Relaxed structures from a DFT study of these cases:
- the sublimation Al2(C7H17N2)2H4(s) → Al2(C7H17N2)2H4(g) (C7H17N2 has SMILES CN(C)CC(C)(C)C[NH-]); molecular crystal, 2 formula units per primitive cell, hypothetical packing copied from the Ga analogue
- the sublimation 1/2 Al2(C7H17N2)2H4(s) → AlC7H19N2(g) (C7H17N2 has SMILES CN(C)CC(C)(C)C[NH-]); molecular crystal, 2 formula units per primitive cell, hypothetical packing copied from the Ga analogue
- solid Al2(C7H17N2)2H4 (C7H17N2 has SMILES CN(C)CC(C)(C)C[NH-]); molecular crystal, 2 formula units per primitive cell, hypothetical packing copied from the Ga analogue
- gaseous Al2(C7H17N2)2H4 (C7H17N2 has SMILES CN(C)CC(C)(C)C[NH-]); 2 formula units per primitive cell, hypothetical packing copied from the Ga analogue
- gaseous AlC7H19N2, the monomer of Al2(C7H17N2)2H4 (C7H17N2 has SMILES CN(C)CC(C)(C)C[NH-]); 2 formula units per primitive cell, hypothetical packing copied from the Ga analogue

They can include metastable forms, forms that only their symmetry keeps from distorting, and reference structures, such as a clean host or a free molecule. Many lattices were held, and may come from another functional.

The crystal (Al2(C7H17N2)2H4), relaxed in rev-vdW-DF2 with the lattice free:
{"group": "P2_1/c", "cell": {"a": 11.982, "b": 6.078, "c": 15.835, "beta": 122.41}, "sites": [["Al", "4e", 0.0655, 0.7007, 0.0235], ["C", "4e", 0.1242, 0.0898, 0.7935], ["C", "4e", 0.2248, 0.2051, 0.5711], ["C", "4e", 0.2321, 0.0665, 0.3134], ["C", "4e", 0.3058, 0.1935, 0.9576], ["C", "4e", 0.3386, 0.1799, 0.5531], ["C", "4e", 0.3686, 0.5643, 0.0506], ["C", "4e", 0.461, 0.2084, 0.141], ["H", "4e", 0.0369, 0.624, 0.4376], ["H", "4e", 0.0384, 0.1517, 0.723], ["H", "4e", 0.0891, 0.5264, 0.3276], ["H", "4e", 0.0961, 0.1126, 0.4269], ["H", "4e", 0.1454, 0.0137, 0.2416], ["H", "4e", 0.1769, 0.7482, 0.6382], ["H", "4e", 0.1895, 0.5001, 0.2749], ["H", "4e", 0.2082, 0.1173, 0.0751], ["H", "4e", 0.2563, 0.1343, 0.6449], ["H", "4e", 0.2772, 0.5801, 0.8602], ["H", "4e", 0.2817, 0.6544, 0.9916], ["H", "4e", 0.2834, 0.0228, 0.9676], ["H", "4e", 0.3048, 0.139, 0.2979], ["H", "4e", 0.3958, 0.1848, 0.9536], ["H", "4e", 0.399, 0.6419, 0.1228], ["H", "4e", 0.4407, 0.0343, 0.1476], ["H", "4e", 0.4495, 0.5863, 0.0375], ["H", "4e", 0.4543, 0.7138, 0.3684], ["H", "4e", 0.4911, 0.2085, 0.7121], ["N", "4e", 0.0993, 0.096, 0.4937], ["N", "4e", 0.1924, 0.2257, 0.3619]]}

A free molecule (2 Al, 14 C, 38 H and 4 N atoms), relaxed in rev-vdW-DF2:
58
pbc="F F F"
H -0.154 3.279 2.836
H 0.312 4.439 1.571
H 0.978 4.618 3.226
H 3.272 4.547 2.108
H 2.447 4.313 0.531
H 3.658 3.132 1.082
H 0.154 -3.279 -2.836
H -0.312 -4.439 -1.571
H -0.978 -4.618 -3.226
H -3.272 -4.547 -2.108
H -2.447 -4.313 -0.531
H -3.658 -3.132 -1.082
H 2.182 0.062 4.889
H 3.167 -1.073 3.931
H 3.879 0.453 4.51
H 4.562 0.958 2.099
H 3.792 -0.557 1.562
H 3.348 0.984 0.797
H -2.182 -0.062 -4.889
H -3.167 1.073 -3.931
H -3.879 -0.453 -4.51
H -4.562 -0.958 -2.099
H -3.792 0.557 -1.562
H -3.348 -0.984 -0.797
H 3.196 2.611 3.59
H 1.511 2.201 3.961
H -3.196 -2.611 -3.59
H -1.511 -2.201 -3.961
H 0.447 0.166 3.153
H 1.361 -1.069 2.269
H -0.447 -0.166 -3.153
H -1.361 1.069 -2.269
H 0.938 1.545 1.056
H -0.938 -1.545 -1.056
H -1.864 1.756 0.327
H -1.895 -0.721 1.63
H 1.864 -1.756 -0.327
H 1.895 0.721 -1.63
N 1.781 3.012 2.044
N -1.781 -3.012 -2.044
C 0.678 3.883 2.446
C 2.845 3.789 1.413
C -0.678 -3.883 -2.446
C -2.845 -3.789 -1.413
C 2.961 -0.006 4.112
C 3.614 0.513 1.755
C -2.961 0.006 -4.112
C -3.614 -0.513 -1.755
C 2.269 2.175 3.158
C -2.269 -2.175 -3.158
C 2.519 0.686 2.815
C -2.519 -0.686 -2.815
C 1.202 0.02 2.355
C -1.202 -0.02 -2.355
N 0.69 0.533 1.058
N -0.69 -0.533 -1.058
Al -1.205 0.319 0.619
Al 1.205 -0.319 -0.619

A free molecule (2 Al, 14 C, 38 H and 4 N atoms), relaxed in rev-vdW-DF2:
58
pbc="F F F"
H 3.983 -1.19 1.544
H 2.971 -1.928 2.816
H 4.241 -0.736 3.269
H 2.509 0.68 4.392
H 1.444 -0.714 3.988
H 0.952 0.926 3.537
H -3.983 1.19 -1.544
H -2.971 1.928 -2.816
H -4.241 0.736 -3.269
H -0.952 -0.926 -3.537
H -2.509 -0.68 -4.392
H -1.444 0.714 -3.988
H 4.161 3.796 1.549
H 3.982 2.99 -0.033
H 2.936 4.369 0.391
H 2.328 3.415 3.397
H 1.37 4.269 2.164
H 0.755 2.773 2.877
H -3.982 -2.99 0.033
H -2.936 -4.369 -0.391
H -4.161 -3.796 -1.549
H -2.328 -3.415 -3.397
H -1.37 -4.269 -2.164
H -0.755 -2.773 -2.877
H 3.908 1.611 2.662
H 3.8 0.948 1.01
H -3.908 -1.611 -2.662
H -3.8 -0.948 -1.01
H 1.96 1.748 -0.583
H 0.912 3.078 -0.076
H -1.96 -1.748 0.583
H -0.912 -3.078 0.076
H -0.178 1.486 1.424
H 0.178 -1.486 -1.424
H 0.473 -1.668 1.958
H 2.315 -0.933 -0.168
H -0.473 1.668 -1.958
H -2.315 0.933 0.168
N 2.487 0.067 2.344
N -2.487 -0.067 -2.344
C 3.486 -1.008 2.505
C 1.813 0.259 3.64
C -3.486 1.008 -2.505
C -1.813 -0.259 -3.64
C 3.43 3.47 0.791
C 1.669 3.273 2.526
C -3.43 -3.47 -0.791
C -1.669 -3.273 -2.526
C 3.197 1.283 1.87
C -3.197 -1.283 -1.87
C 2.387 2.512 1.398
C -2.387 -2.512 -1.398
C 1.392 2.143 0.277
C -1.392 -2.143 -0.277
N 0.372 1.141 0.63
N -0.372 -1.141 -0.63
Al 1.031 -0.683 0.798
Al -1.031 0.683 -0.798

A free molecule (1 Al, 7 C, 19 H and 2 N atoms), relaxed in rev-vdW-DF2:
29
pbc="F F F"
H 1.183 -1.076 -0.571
H 2.13 -2.696 -3.047
H 1.884 -0.136 -4.2
H 1.904 -0.55 2.253
H 1.292 -2.217 2.419
H 0.533 -0.895 3.36
H -1.65 -1.632 2.295
H -0.73 -2.876 1.387
H -1.736 -1.7 0.509
H 0.112 3.055 0.354
H -0.825 3.002 -1.161
H -1.635 2.705 0.397
H -2.5 0.458 -0.594
H -1.642 0.885 -2.096
H -1.326 -0.68 -1.324
H 1.72 1.361 -0.411
H 0.904 1.492 -1.979
H -1.242 0.668 1.672
H 0.485 1.072 1.631
N 1.312 -0.478 -1.397
N 0.09 -0.944 1.256
Al 1.806 -1.141 -2.967
C 0.996 -1.158 2.381
C -1.065 -1.829 1.367
C -0.706 2.534 -0.171
C -1.535 0.379 -1.122
C 0.945 0.889 -1.054
C -0.291 0.473 1.125
C -0.411 1.034 -0.313

A free molecule (1 Al, 7 C, 19 H and 2 N atoms), relaxed in rev-vdW-DF2:
29
pbc="F F F"
H 2.781 0.73 -0.688
H 2.742 -1.553 1.623
H 1.284 0.528 2.772
H -0.865 -0.814 2.808
H -0.113 -2.407 2.506
H -1.709 -2.025 1.775
H -0.769 -2.499 -0.511
H 0.68 -2.993 0.434
H 0.853 -1.823 -0.894
H -1.639 2.576 -0.058
H -1.136 2.76 -1.756
H -2.392 1.574 -1.33
H -0.055 1.021 -2.952
H 0.832 -0.292 -2.159
H -0.935 -0.425 -2.406
H 0.69 2.321 0.519
H 1.257 2.381 -1.158
H -1.831 -0.423 -0.028
H -1.124 0.685 1.176
N 2.039 0.784 0.001
N -0.025 -1.057 0.879
Al 1.797 -0.265 1.465
C -0.727 -1.609 2.064
C 0.194 -2.159 -0.088
C -1.445 2.028 -0.995
C -0.115 0.266 -2.151
C 0.958 1.684 -0.353
C -0.882 0.042 0.313
C -0.346 0.967 -0.807
